Relaxed structures from a DFT study of P on O's site in HfZrO4 (P21)

They can include metastable forms and reference structures, such as a clean host or a free molecule. Learned potentials proposed many of the starting structures, and made any amorphous part.

A periodic cell (Hf32O127PZr32, charge +5), relaxed in r2SCAN:
192
Lattice="10.1016 -10.1551 -0.0009 -10.1016 -10.1551 0.0009 -10.097 0 -10.5312" pbc="T T T"
Hf -19.321 -10.386 -10.47
Hf -13.972 -15.23 -10.38
Hf -9.003 -15.115 -10.417
Hf -13.87 -10.274 -10.386
Hf -8.93 -10.157 -10.362
Hf -3.883 -10.154 -10.369
Hf -8.925 -5.09 -10.377
Hf -13.944 -4.986 -10.316
O -12.944 -11.976 -9.841
O -7.934 -12.002 -9.848
O -2.901 -12.001 -9.84
O -12.986 -6.892 -9.849
O -7.88 -6.86 -9.822
O -2.783 -6.856 -9.827
O -7.916 -1.704 -9.764
O -7.684 -17.574 -9.694
P -17.32 -8.909 -9.449
O -10.119 -19.067 -9.268
O -10.329 -13.939 -9.338
O -5.254 -13.931 -9.301
O -10.327 -8.888 -9.324
O -5.226 -8.872 -9.328
O -15.732 -8.838 -9.257
O -10.286 -3.814 -9.331
O -5.241 -3.793 -9.344
O -5.218 -16.463 -9.223
O -0.264 -11.46 -9.161
O -10.148 -16.479 -9.138
O -15.306 -11.397 -9.089
O -10.297 -11.416 -9.133
O -5.246 -11.401 -9.126
O -10.288 -6.35 -9.131
O -5.201 -6.34 -9.148
O -7.97 -14.615 -8.65
O -12.999 -14.529 -8.623
O -2.865 -14.508 -8.615
O -7.951 -9.455 -8.617
O -13.14 -9.432 -8.63
O -2.859 -9.444 -8.626
O -7.93 -4.341 -8.618
Zr -8.923 -12.681 -8.063
Zr -8.917 -7.619 -8.068
Zr -3.854 -7.606 -8.071
Zr -8.94 -2.568 -8.055
Zr -13.949 -12.747 -8.047
Zr -3.891 -12.663 -8.045
Zr -13.912 -7.561 -8.027
Zr -9.044 -17.652 -7.855
Zr -6.236 -5.096 -7.752
Zr -11.306 -15.208 -7.739
Zr -6.242 -15.197 -7.735
Zr -1.217 -10.159 -7.7
Zr -11.296 -10.134 -7.734
Zr -6.239 -10.133 -7.732
Zr -11.255 -5.064 -7.727
Zr -16.18 -10.338 -7.479
O -7.234 -17.05 -7.191
O -12.272 -11.967 -7.201
O -7.213 -11.996 -7.2
O -2.164 -11.972 -7.178
O -12.26 -6.905 -7.189
O -7.206 -6.918 -7.182
O -2.099 -6.931 -7.211
O -7.211 -1.863 -7.137
O -9.923 -13.961 -6.687
O -4.861 -13.967 -6.668
O -9.925 -8.887 -6.672
O -4.854 -8.888 -6.672
O -9.91 -3.814 -6.654
O -4.891 -3.821 -6.671
O -14.929 -8.903 -6.617
O 0.186 -8.879 -6.642
O -4.868 -16.503 -6.505
O -9.913 -11.406 -6.478
O -4.867 -11.426 -6.463
O 0.208 -11.422 -6.491
O -4.828 -6.353 -6.492
O -9.912 -6.35 -6.458
O -9.932 -16.468 -6.429
O -4.828 -1.325 -6.382
O 2.79 -9.396 -6.087
O -7.253 -14.48 -5.999
O -2.194 -14.496 -5.972
O -12.295 -9.408 -5.974
O -2.193 -9.415 -5.956
O -7.253 -4.378 -5.951
O -2.22 -4.313 -6.008
O -7.248 -9.416 -5.945
Hf -6.228 -12.704 -5.451
Hf -6.212 -17.761 -5.427
Hf -11.273 -12.686 -5.446
Hf -1.177 -12.704 -5.432
Hf -11.259 -7.625 -5.419
Hf -6.214 -7.612 -5.446
Hf -1.179 -7.623 -5.405
Hf -6.267 -2.614 -5.38
Hf -8.905 -15.214 -5.081
Hf -3.874 -15.231 -5.11
Hf -8.917 -10.165 -5.099
Hf -3.872 -10.17 -5.116
Hf 1.157 -10.166 -5.073
Hf -8.941 -5.096 -5.085
Hf -3.884 -5.067 -5.122
Hf -13.939 -10.139 -5.038
O -2.845 -17.032 -4.569
O -2.86 -11.975 -4.57
O -7.88 -11.943 -4.551
O 2.191 -11.944 -4.56
O -2.841 -6.857 -4.594
O 2.208 -6.876 -4.58
O -7.894 -6.887 -4.525
O -2.817 -1.763 -4.546
O -5.239 -13.959 -4.074
O -0.204 -13.968 -4.051
O -10.267 -8.885 -4.061
O -5.228 -8.894 -4.07
O -0.198 -8.887 -4.055
O 4.842 -8.878 -4.055
O -5.236 -3.814 -4.061
O -0.191 -3.811 -4.09
O -5.236 -16.493 -3.889
O -10.267 -11.432 -3.87
O -5.231 -11.43 -3.854
O -0.195 -11.419 -3.882
O -0.158 -6.354 -3.872
O -5.241 -6.345 -3.901
O -0.174 -16.513 -3.847
O 4.87 -11.428 -3.846
O -7.923 -14.512 -3.366
O 2.165 -14.497 -3.353
O -2.897 -9.459 -3.351
O 2.172 -9.454 -3.378
O -2.889 -4.377 -3.366
O -2.894 -19.573 -3.33
O -2.898 -14.549 -3.342
O -7.91 -9.444 -3.261
Zr -3.794 -7.604 -2.898
Zr -3.875 -17.734 -2.797
Zr -8.919 -12.725 -2.823
Zr -3.846 -12.714 -2.805
Zr 1.177 -12.664 -2.812
Zr -8.916 -7.62 -2.808
Zr 1.204 -7.616 -2.789
Zr -3.875 -2.53 -2.797
Zr -6.22 -15.223 -2.471
Zr -1.199 -15.245 -2.472
Zr -11.322 -10.174 -2.512
Zr -6.186 -10.202 -2.543
Zr 3.877 -10.15 -2.454
Zr -1.165 -10.136 -2.475
Zr -1.174 -5.101 -2.51
Zr -6.221 -4.994 -2.535
O -2.096 -6.985 -1.968
O -2.115 -17.097 -1.907
O -2.177 -11.964 -1.913
O 2.892 -12.022 -1.921
O -7.291 -11.886 -1.858
O -7.148 -6.9 -1.881
O 2.905 -6.892 -1.923
O -2.212 -1.829 -1.913
O 0.196 -13.963 -1.392
O -4.886 -13.94 -1.4
O -9.905 -8.958 -1.417
O 0.195 -8.893 -1.393
O 5.259 -8.875 -1.399
O -4.635 -6.196 -1.37
O -4.892 -3.757 -1.389
O 0.167 -3.847 -1.431
O -4.907 -8.829 -1.348
O 0.078 -1.386 -1.264
O -4.839 -16.487 -1.218
O 0.269 -16.54 -1.165
O -4.896 -11.405 -1.197
O 0.196 -11.422 -1.223
O 5.224 -11.399 -1.188
O 0.21 -6.36 -1.202
O 2.889 -14.611 -0.678
O -2.193 -14.484 -0.719
O 7.965 -9.459 -0.662
O -2.186 -9.444 -0.695
O 2.851 -9.415 -0.704
O -2.198 -4.385 -0.731
O 2.822 -4.279 -0.721
O -7.324 -9.458 -0.393
Hf -5.891 -7.331 -0.427
Hf -1.157 -17.808 -0.167
Hf -6.249 -12.697 -0.159
Hf -1.159 -12.676 -0.194
Hf 3.876 -12.68 -0.163
Hf -1.161 -7.61 -0.177
Hf 3.884 -7.619 -0.17
Hf -1.277 -2.637 -0.183

A periodic cell (Hf16O63PZr16, charge +5), relaxed in r2SCAN:
96
Lattice="-0.0046 0 10.5321 10.0993 0 5.2652 -0.0023 10.1551 5.266" pbc="T T T"
Zr 1.107 2.71 2.55
Zr 4.001 0.104 3.238
O 2.93 3.132 3.342
O 0.26 1.282 3.873
O 0.18 6.352 3.883
O 5.403 1.345 4.057
O 0.21 3.851 4.061
O 2.832 5.774 4.508
O 8.07 0.647 4.66
O 2.85 0.808 4.663
Hf 3.915 2.642 5.197
Hf 6.326 0.03 5.519
Hf 1.147 5.127 5.467
O 2.221 8.612 5.911
O 7.228 3.268 5.986
O 2.224 3.373 6.027
O 4.881 6.405 6.424
O 4.856 1.292 6.532
O 10.038 1.331 6.551
O 4.878 3.846 6.693
O 2.194 5.944 7.138
O 7.226 0.728 7.24
O 7.202 5.793 7.191
O 2.139 0.709 7.297
Zr 1.175 2.588 7.724
Zr 6.273 7.542 7.749
Zr 6.227 2.565 7.781
Zr 1.132 7.623 7.835
Zr 3.834 5.101 8.049
Zr 8.94 0.027 8.117
Zr 8.912 5.113 8.061
O 7.965 3.254 8.619
O 7.914 8.294 8.578
O 2.874 8.422 8.623
O 2.873 3.237 8.678
O 0.154 1.302 9.093
O 0.154 6.373 9.146
O 5.186 6.354 9.106
O 5.115 1.268 9.201
O 0.18 3.825 9.325
O 5.257 3.835 9.326
O 5.284 8.907 9.312
O 0.175 8.91 9.359
O 7.908 0.774 9.846
O 2.807 5.834 9.806
O 7.878 5.821 9.816
O 2.824 0.561 10.22
Hf 8.867 7.556 10.349
Hf 8.922 2.583 10.377
Hf 3.912 2.658 10.405
Hf 3.851 7.577 10.367
Hf 0.729 0.002 10.523
Hf 6.246 0.044 10.64
Hf 1.143 5.081 10.693
Hf 6.219 5.089 10.701
Hf 1.126 10.152 10.765
O 7.246 8.347 11.235
O 2.198 8.375 11.248
O 2.188 3.245 11.296
O 7.237 3.263 11.253
O 9.876 1.289 11.741
O 4.835 6.34 11.712
O 4.726 1.272 11.833
O 9.899 6.396 11.766
O 4.873 3.811 11.905
O 9.905 3.846 11.916
O 4.875 8.894 11.884
O 9.91 8.925 11.909
O 2.115 5.75 12.447
O 7.205 5.776 12.44
O 7.093 0.691 12.474
Zr 6.236 2.586 13.017
Zr 1.154 7.599 12.961
Zr 6.267 7.621 12.97
Zr 3.91 10.102 13.23
Zr 8.829 0.008 13.253
Zr 3.831 5.025 13.269
Zr 8.899 5.098 13.331
O 7.929 3.236 13.91
O 2.861 8.321 13.868
O 7.955 8.35 13.881
O 5.219 6.314 14.322
O 0.088 8.841 14.512
O 5.279 8.872 14.503
O 5.219 3.844 14.594
O 7.874 5.841 15.092
Hf 3.941 7.434 15.415
Hf 8.904 2.595 15.644
Hf 8.863 7.632 15.641
Hf 6.235 5.064 15.96
O 7.121 8.397 16.504
P 3.165 9.865 16.793
O 4.522 9.023 16.892
O 9.882 6.37 16.991
O 9.874 3.853 17.186
O 9.87 8.9 17.18

A periodic cell (Hf32O127PZr32, charge +5), relaxed in r2SCAN:
192
Lattice="10.1016 -10.1551 -0.0009 -10.1016 -10.1551 0.0009 -10.097 0 -10.5312" pbc="T T T"
Hf -19.482 -10.173 -10.526
Hf -13.958 -15.268 -10.379
Hf -8.934 -15.217 -10.356
Hf -8.927 -10.153 -10.355
Hf -3.868 -10.152 -10.353
Hf -13.915 -10.133 -10.394
Hf -8.947 -5.082 -10.364
Hf -13.988 -5.055 -10.346
O -17.995 -11.73 -9.895
O -7.913 -17.112 -9.768
O -7.91 -11.963 -9.826
O -2.869 -11.978 -9.833
O -13.069 -11.949 -9.802
O -12.957 -6.893 -9.816
O -2.852 -6.885 -9.828
O -7.872 -6.828 -9.811
O -15.685 -11.286 -9.458
P -17.055 -10.478 -9.549
O -15.279 -13.892 -9.366
O -10.306 -13.939 -9.315
O -5.257 -13.948 -9.313
O -10.31 -8.87 -9.32
O -5.226 -8.865 -9.306
O -10.277 -3.78 -9.315
O -10.161 -18.987 -9.249
O -0.194 -11.403 -9.152
O -15.438 -8.881 -9.222
O -10.312 -16.457 -9.126
O -5.226 -16.481 -9.137
O -10.309 -11.409 -9.134
O -5.224 -11.401 -9.134
O -10.271 -6.325 -9.136
O -5.214 -6.313 -9.119
O -7.884 -4.236 -8.673
O -12.978 -14.567 -8.601
O -7.981 -14.577 -8.581
O -2.882 -14.523 -8.618
O -13.054 -9.476 -8.594
O -7.94 -9.435 -8.606
O -2.855 -9.43 -8.606
Zr -8.919 -12.672 -8.065
Zr -3.872 -12.67 -8.055
Zr -13.929 -7.577 -8.054
Zr -8.91 -7.605 -8.056
Zr -8.986 -17.597 -7.979
Zr -13.829 -12.825 -7.999
Zr -3.862 -7.596 -8.041
Zr -8.956 -2.562 -7.98
Zr -11.262 -15.19 -7.697
Zr -6.231 -15.201 -7.725
Zr -11.26 -10.118 -7.723
Zr -6.228 -10.142 -7.732
Zr -1.202 -10.136 -7.678
Zr -11.289 -5.073 -7.734
Zr -6.244 -5.072 -7.744
Zr -16.161 -10.083 -7.321
O -7.181 -17.125 -7.182
O -12.2 -12.01 -7.202
O -7.196 -11.993 -7.196
O -2.143 -11.968 -7.184
O -12.244 -6.917 -7.177
O -7.212 -6.875 -7.169
O -2.13 -6.9 -7.17
O -7.204 -1.751 -7.195
O -4.858 -13.948 -6.678
O -9.899 -8.867 -6.662
O -4.85 -8.877 -6.656
O 0.258 -8.874 -6.671
O -9.914 -3.801 -6.666
O -4.9 -3.81 -6.675
O -9.91 -13.939 -6.64
O -9.896 -16.46 -6.463
O -4.855 -16.462 -6.479
O -14.883 -11.425 -6.485
O -9.884 -11.394 -6.469
O -4.841 -11.412 -6.475
O 0.201 -11.42 -6.456
O -14.827 -8.806 -6.487
O -9.903 -6.33 -6.457
O -4.848 -6.338 -6.458
O -7.236 -14.506 -5.97
O -2.183 -14.479 -5.978
O 2.841 -9.355 -5.956
O -7.288 -4.305 -5.987
O -2.239 -4.289 -5.984
O -12.247 -9.45 -5.934
O -7.237 -9.402 -5.94
O -2.168 -9.402 -5.944
Hf -6.211 -12.7 -5.459
Hf -6.183 -17.684 -5.369
Hf -11.249 -12.672 -5.422
Hf -1.169 -12.697 -5.425
Hf -11.254 -7.612 -5.416
Hf -6.209 -7.608 -5.432
Hf -1.179 -7.601 -5.411
Hf -6.243 -2.581 -5.41
Hf -8.914 -15.205 -5.079
Hf -3.846 -15.22 -5.112
Hf -8.906 -10.151 -5.093
Hf -3.871 -10.139 -5.115
Hf -8.931 -5.083 -5.076
Hf -3.876 -5.093 -5.074
Hf 1.143 -10.167 -5.046
Hf -13.91 -10.135 -5.007
O -2.842 -17.042 -4.553
O 2.202 -11.961 -4.569
O -7.879 -11.944 -4.556
O -2.831 -11.94 -4.57
O -7.883 -6.87 -4.533
O -2.848 -6.885 -4.54
O 2.229 -6.829 -4.537
O -2.816 -1.764 -4.542
O -5.226 -13.965 -4.09
O -0.184 -13.957 -4.057
O -10.269 -8.885 -4.059
O -5.24 -8.893 -4.061
O -0.209 -8.886 -4.056
O -5.262 -3.825 -4.065
O -0.199 -3.805 -4.064
O 4.832 -8.866 -4.003
O -5.204 -16.491 -3.88
O -0.183 -16.497 -3.855
O -10.267 -11.428 -3.876
O -5.221 -11.43 -3.912
O -0.173 -11.418 -3.858
O 4.87 -11.422 -3.883
O -0.17 -6.35 -3.877
O -5.228 -6.365 -3.838
O -7.938 -14.503 -3.359
O -2.861 -14.528 -3.356
O -2.905 -19.572 -3.298
O 2.158 -14.543 -3.322
O -2.922 -9.472 -3.314
O 2.15 -9.463 -3.346
O -2.897 -4.375 -3.342
O -7.926 -9.465 -3.233
Zr -3.808 -12.692 -2.852
Zr -3.876 -17.736 -2.773
Zr -8.922 -12.712 -2.831
Zr 1.193 -12.687 -2.777
Zr -8.901 -7.584 -2.814
Zr -3.869 -7.63 -2.775
Zr 1.184 -7.627 -2.787
Zr -3.901 -2.546 -2.796
Zr -6.169 -10.218 -2.569
Zr -6.257 -15.291 -2.535
Zr -1.166 -15.217 -2.458
Zr -11.333 -10.184 -2.54
Zr -1.174 -10.151 -2.47
Zr -6.239 -5.087 -2.454
Zr -1.186 -5.095 -2.491
Zr 3.88 -10.14 -2.443
O -2.157 -17.062 -1.883
O -7.223 -11.98 -1.914
O -2.141 -11.988 -1.905
O 2.9 -11.998 -1.92
O -2.151 -6.929 -1.923
O 2.912 -6.946 -1.935
O -2.206 -1.847 -1.93
O -7.203 -6.973 -1.843
O -4.859 -14.021 -1.477
O 0.177 -13.951 -1.371
O -9.941 -8.882 -1.442
O 0.172 -8.888 -1.39
O 5.285 -8.889 -1.362
O -4.879 -3.812 -1.392
O 0.179 -3.832 -1.408
O -4.795 -11.462 -1.299
O -5 -8.905 -1.333
O 0.092 -1.345 -1.267
O -4.864 -16.508 -1.202
O 0.206 -16.506 -1.188
O 0.192 -11.42 -1.193
O 5.242 -11.418 -1.198
O 0.21 -6.354 -1.207
O -4.828 -6.338 -1.19
O 2.837 -4.366 -0.76
O -2.209 -14.48 -0.69
O 2.86 -14.531 -0.674
O -2.219 -9.393 -0.708
O 2.856 -9.409 -0.694
O -2.204 -4.381 -0.706
O 8.028 -9.488 -0.628
Hf -6.121 -12.891 -0.382
O -7.284 -9.613 -0.315
Hf -1.197 -17.731 -0.167
Hf -1.182 -12.679 -0.161
Hf 3.875 -12.685 -0.163
Hf -1.157 -7.596 -0.17
Hf -1.271 -2.629 -0.187
Hf 3.879 -7.624 -0.149
Hf -6.172 -7.499 -0.105

A periodic cell (Hf16O63PZr16, charge +5), relaxed in r2SCAN:
96
Lattice="-0.0046 0 10.5321 10.0993 0 5.2652 -0.0023 10.1551 5.266" pbc="T T T"
O 0.022 1.347 1.147
Zr 1.107 2.915 2.312
P 1.531 0.281 3.303
O 2.874 3.169 3.308
O 0.388 1.342 3.648
O 5.165 1.272 3.898
O 0.14 6.326 3.895
O 0.15 3.824 4.007
O 2.626 0.573 4.458
O 2.815 5.849 4.519
O 7.894 0.759 4.576
Hf 3.88 2.612 5.107
Hf 6.191 0.054 5.444
Hf 1.157 5.051 5.398
O 2.152 3.228 5.921
O 7.189 3.258 5.932
O 2.281 8.469 5.989
O 4.77 1.282 6.46
O 4.837 6.347 6.472
O 4.814 3.832 6.61
O 2.148 5.742 7.143
O 7.217 5.817 7.107
O 7.151 0.792 7.165
O 2.202 0.729 7.3
Zr 1.268 7.541 7.623
Zr 1.157 2.613 7.739
Zr 6.197 2.617 7.71
Zr 6.271 7.567 7.732
Zr 4.146 10.033 7.99
Zr 3.947 0 8.122
Zr 3.87 5.101 8.063
Zr 8.852 5.116 8.084
O 3.005 8.306 8.546
O 2.894 3.26 8.587
O 7.919 3.263 8.602
O 7.924 8.327 8.638
O 0.144 1.278 9.068
O 5.231 6.363 9.149
O 0.153 6.503 9.132
O 0.652 9.206 9.126
O 5.272 1.29 9.153
O 5.237 3.841 9.287
O 0.193 3.878 9.264
O 5.309 8.909 9.301
O 8.025 0.718 9.771
O 2.831 5.877 9.799
O 7.845 5.862 9.811
O 2.853 0.756 9.941
Hf 3.874 2.564 10.335
Hf 8.864 2.571 10.368
Hf 3.895 7.609 10.354
Hf 8.898 7.619 10.376
Hf 1.144 5.163 10.612
Hf 6.28 0.035 10.662
Hf 6.19 5.087 10.689
O 2.173 3.316 11.159
O 7.225 3.271 11.215
Hf 1.165 10.02 11.17
O 2.211 8.265 11.31
O 7.333 8.5 11.347
O 9.879 1.268 11.722
O 9.922 6.361 11.715
O 4.799 1.257 11.752
O 4.833 6.362 11.752
O 4.854 3.81 11.903
O 9.88 3.825 11.885
O 4.881 8.901 11.916
O 9.973 8.911 11.911
O 7.15 0.729 12.442
O 7.21 5.827 12.418
O 2.066 5.61 12.485
Zr 6.209 2.574 12.997
Zr 6.226 7.611 12.989
Zr 1.212 7.488 13.093
Zr 8.722 10.079 13.174
Zr 8.825 0.01 13.341
Zr 3.865 5.067 13.312
Zr 8.916 5.119 13.274
O 7.928 3.27 13.845
O 2.895 8.349 13.895
O 8.052 8.317 13.918
O 5.23 6.345 14.393
O 5.203 3.817 14.559
O 0.17 8.862 14.575
O 5.298 8.89 14.576
O 7.872 5.776 15.074
Hf 8.898 2.578 15.576
Hf 3.896 7.606 15.602
Hf 8.779 7.44 15.71
Hf 1.107 10.118 15.809
Hf 6.163 5.064 15.937
O 7.271 8.41 16.516
O 9.915 6.36 17.022
O 9.777 3.916 17.074
O 4.968 8.862 17.142
O 9.907 8.827 17.26

A periodic cell (Hf32O127PZr32, charge +5), relaxed in r2SCAN:
192
Lattice="10.1016 -10.1551 -0.0009 -10.1016 -10.1551 0.0009 -10.097 0 -10.5312" pbc="T T T"
Hf -19.086 -10.211 -10.497
Hf -13.977 -15.25 -10.39
Hf -8.947 -15.163 -10.408
Hf -13.95 -10.163 -10.368
Hf -3.877 -10.124 -10.355
Hf -8.921 -5.1 -10.395
Hf -8.918 -10.154 -10.342
Hf -13.967 -5.088 -10.341
O -7.886 -16.974 -9.849
O -7.883 -11.975 -9.804
O -12.908 -11.945 -9.818
O -12.952 -6.889 -9.813
O -7.902 -6.882 -9.839
O -2.863 -6.905 -9.85
O -7.799 -1.666 -9.766
O -2.716 -11.827 -9.651
O -10.017 -18.948 -9.362
O -5.247 -13.962 -9.286
O -10.288 -13.899 -9.315
O -15.412 -8.933 -9.291
O -10.304 -8.868 -9.316
O -5.236 -8.878 -9.308
O -10.245 -3.798 -9.338
O -5.234 -3.822 -9.338
O -10.393 -16.377 -9.213
O -5.221 -16.518 -9.112
O -15.217 -11.487 -9.138
O -10.259 -11.386 -9.109
O -5.188 -11.425 -9.127
O -0.113 -11.417 -9.136
O -10.277 -6.329 -9.146
O -5.237 -6.341 -9.138
O -12.992 -14.56 -8.633
O -8.014 -14.644 -8.559
O -2.863 -14.488 -8.619
O -13.048 -9.478 -8.578
O -7.935 -9.447 -8.593
O -2.882 -9.374 -8.623
O -7.922 -4.389 -8.628
Zr -8.977 -17.39 -8.184
Zr -13.863 -12.756 -8.061
Zr -8.902 -7.6 -8.061
Zr -3.87 -7.554 -8.064
Zr -8.837 -2.631 -8.106
Zr -8.917 -12.661 -8.045
Zr -3.895 -12.711 -8.041
Zr -13.938 -7.616 -8.045
Zr -1.408 -10.354 -7.827
Zr -16.04 -10.306 -7.767
Zr -11.249 -5.05 -7.763
Zr -6.239 -15.235 -7.729
Zr -11.299 -15.143 -7.688
Zr -11.263 -10.119 -7.724
Zr -6.219 -10.144 -7.724
Zr -6.195 -5.075 -7.731
O -7.209 -17.145 -7.193
O -12.204 -11.999 -7.187
O -7.167 -12.018 -7.188
P 1.553 -9.814 -7.209
O -12.238 -6.921 -7.205
O -7.194 -6.897 -7.182
O -2.137 -6.883 -7.174
O -7.088 -1.866 -7.213
O -2.071 -12.061 -7.035
O 0.432 -8.771 -6.813
O 0.678 -11.054 -6.699
O -4.82 -8.877 -6.657
O -9.911 -8.841 -6.653
O -4.85 -13.979 -6.638
O -9.899 -13.923 -6.63
O 0.103 -13.769 -6.62
O -15.042 -8.899 -6.607
O -4.854 -3.804 -6.647
O -4.865 -16.51 -6.462
O -9.924 -16.446 -6.494
O -14.865 -11.423 -6.477
O -9.885 -11.382 -6.461
O -4.812 -11.423 -6.464
O -9.895 -6.266 -6.483
O -4.842 -6.33 -6.468
O -2.244 -14.646 -6.012
O 2.635 -9.587 -6.05
O -12.318 -9.383 -5.962
O -7.22 -9.422 -5.958
O -2.07 -9.434 -6.014
O -7.262 -4.303 -5.98
O -2.217 -4.291 -5.969
O -7.217 -14.534 -5.947
Hf -6.2 -17.705 -5.402
Hf -11.244 -12.659 -5.411
Hf -6.218 -12.687 -5.427
Hf -11.266 -7.586 -5.434
Hf -6.204 -7.622 -5.435
Hf -1.217 -7.588 -5.423
Hf -6.182 -2.572 -5.423
Hf -1.423 -13.037 -5.186
Hf -3.948 -15.254 -5.083
Hf -8.924 -15.216 -5.084
Hf -8.914 -10.139 -5.088
Hf -3.867 -10.115 -5.09
Hf -8.871 -5.112 -5.076
Hf -3.876 -5.068 -5.087
Hf -13.946 -10.136 -5.049
O -7.896 -11.97 -4.566
Hf 1.139 -10.326 -4.637
O -7.886 -6.891 -4.564
O -2.832 -6.873 -4.567
O 2.185 -6.915 -4.576
O -2.862 -17.004 -4.527
O 2.226 -12.032 -4.48
O -2.893 -11.876 -4.528
O -2.818 -1.757 -4.528
O -10.306 -8.894 -4.08
O 4.806 -8.875 -4.056
O -5.24 -3.812 -4.05
O -0.201 -3.807 -4.058
O -5.23 -13.95 -4.025
O -0.108 -14.046 -4.003
O -5.236 -8.868 -4.047
O -0.21 -8.905 -4.031
O -5.258 -16.487 -3.88
O -0.183 -16.535 -3.868
O -10.266 -11.426 -3.854
O -5.252 -11.384 -3.858
O 4.878 -11.424 -3.868
O -5.204 -6.341 -3.858
O -0.186 -6.347 -3.882
O -0.203 -11.533 -3.795
O -2.709 -14.304 -3.533
O -2.879 -9.416 -3.357
O -2.921 -19.58 -3.312
O 2.197 -14.591 -3.305
O -7.951 -14.541 -3.343
O -7.941 -9.454 -3.315
O 2.21 -9.438 -3.273
O -2.893 -4.367 -3.341
Zr -3.88 -17.755 -2.788
Zr -8.906 -12.701 -2.811
Zr -3.901 -12.635 -2.78
Zr -8.908 -7.614 -2.796
Zr -3.866 -7.606 -2.774
Zr 1.164 -7.571 -2.771
Zr -3.86 -2.544 -2.789
Zr 1.26 -12.811 -2.685
Zr -1.179 -15.265 -2.457
Zr -11.305 -10.16 -2.5
Zr -6.24 -10.136 -2.452
Zr -1.188 -5.065 -2.473
Zr -6.254 -15.216 -2.443
Zr 3.944 -10.16 -2.402
Zr -1.23 -10.145 -2.401
Zr -6.186 -5.095 -2.442
O -2.172 -17.05 -1.907
O -7.233 -11.952 -1.887
O 2.931 -11.973 -1.896
O -2.195 -11.934 -1.885
O -7.18 -6.926 -1.909
O -2.153 -6.903 -1.914
O 2.882 -6.898 -1.913
O -2.18 -1.832 -1.873
O -9.945 -8.911 -1.455
O -4.859 -13.964 -1.415
O 0.154 -13.994 -1.378
O -4.874 -8.883 -1.372
O 0.194 -8.889 -1.385
O 5.271 -8.882 -1.37
O -4.856 -3.808 -1.366
O 0.178 -3.813 -1.403
O -4.869 -16.5 -1.22
O 0.214 -16.518 -1.21
O -9.925 -11.452 -1.223
O -4.871 -11.417 -1.185
O 0.212 -11.442 -1.177
O 5.287 -11.421 -1.178
O -4.838 -6.344 -1.185
O 0.199 -6.345 -1.22
O -2.224 -14.482 -0.747
O 2.827 -14.434 -0.706
O -2.201 -9.394 -0.682
O 2.884 -9.433 -0.678
O 7.945 -9.432 -0.661
O -2.203 -4.327 -0.683
O 2.841 -4.299 -0.705
O -7.285 -9.378 -0.585
Hf -1.176 -17.785 -0.184
Hf -6.208 -12.705 -0.171
Hf -1.171 -12.679 -0.163
Hf -6.206 -7.605 -0.166
Hf -1.161 -7.6 -0.158
Hf 3.87 -7.623 -0.154
Hf -1.188 -2.56 -0.172
Hf 3.893 -12.682 -0.148

A periodic cell (Hf16O63PZr16, charge +5), relaxed in HSE06:
96
Lattice="-0.0046 0 10.5321 10.0993 0 5.2652 -0.0023 10.1551 5.266" pbc="T T T"
O 2.09 0.882 1.661
Zr 1.293 2.807 2.451
O 0.257 1.07 3.266
O 2.918 3.327 3.376
O 0.085 6.219 3.84
O 5.236 1.295 3.895
O 0.193 3.694 4.028
O 2.743 0.736 4.425
Hf 3.855 2.557 5.128
Hf 6.267 0.053 5.441
Hf 1.127 5.111 5.414
O 2.166 3.317 5.947
O 7.233 3.328 5.963
O 2.176 8.356 6.087
O 4.855 1.278 6.468
O 4.825 6.363 6.483
O 4.831 3.824 6.648
O 7.236 0.885 7.128
O 2.189 5.754 7.112
O 2.218 0.768 7.166
O 7.207 5.833 7.164
Zr 1.178 2.578 7.677
Zr 6.21 2.614 7.71
Zr 6.192 7.609 7.731
P 1.081 10.096 7.719
Zr 3.956 0.072 8.039
Zr 8.845 4.987 7.999
Zr 1.422 7.436 7.972
Zr 3.879 5.078 8.054
Zr 4.009 10.153 8.134
O 2.844 3.326 8.61
O 7.892 3.26 8.635
O 3.079 8.315 8.64
O 7.8 8.388 8.684
O 0.184 1.206 9.105
O 5.316 1.304 9.123
O 0.176 3.809 9.232
O 0.126 6.344 9.159
O 5.205 6.359 9.169
O 5.215 3.845 9.29
O 5.296 8.938 9.348
O 0.005 8.88 9.446
O 2.972 0.864 9.72
O 2.697 5.999 9.676
O 7.921 0.726 9.791
O 7.84 5.78 9.763
Hf 3.899 2.584 10.333
Hf 8.775 7.478 10.313
Hf 8.827 2.565 10.397
Hf 3.919 7.634 10.388
Hf 1.156 5.064 10.624
Hf 6.183 0.013 10.734
Hf 6.17 5.066 10.697
Hf 1.226 10.031 10.844
O 7.203 3.294 11.242
O 2.237 3.36 11.229
O 2.232 8.311 11.344
O 7.483 8.592 11.488
O 9.949 1.266 11.613
O 4.814 1.284 11.783
O 4.813 6.335 11.766
O 9.95 6.589 11.793
O 10.054 9.86 11.847
O 4.865 3.828 11.936
O 9.864 3.895 11.889
O 4.915 8.882 11.931
O 7.222 0.785 12.425
O 2.131 5.71 12.429
O 7.231 5.891 12.358
Zr 6.181 2.568 12.996
Zr 1.148 7.47 13.048
Zr 6.136 7.563 13.005
Zr 3.87 5.097 13.336
Zr 8.901 5.17 13.298
Zr 8.479 9.899 13.372
O 7.887 3.337 13.832
O 7.77 8.19 14.024
O 2.608 8.631 14.067
O 5.179 6.365 14.406
O 5.212 3.826 14.584
O 0.038 8.711 14.587
O 5.152 8.899 14.583
O 2.741 5.968 14.986
O 7.904 0.815 15.055
O 7.883 5.767 15.076
Hf 8.816 2.614 15.445
Hf 1.438 9.865 15.426
Hf 8.865 7.549 15.742
Hf 3.852 7.613 15.671
Hf 6.198 5.084 15.952
O 7.239 8.419 16.585
O 9.893 6.246 17.017
O 9.865 3.625 17.121
O 4.863 8.909 17.212
O 9.945 8.812 17.311
Zr 8.844 10.106 18.579
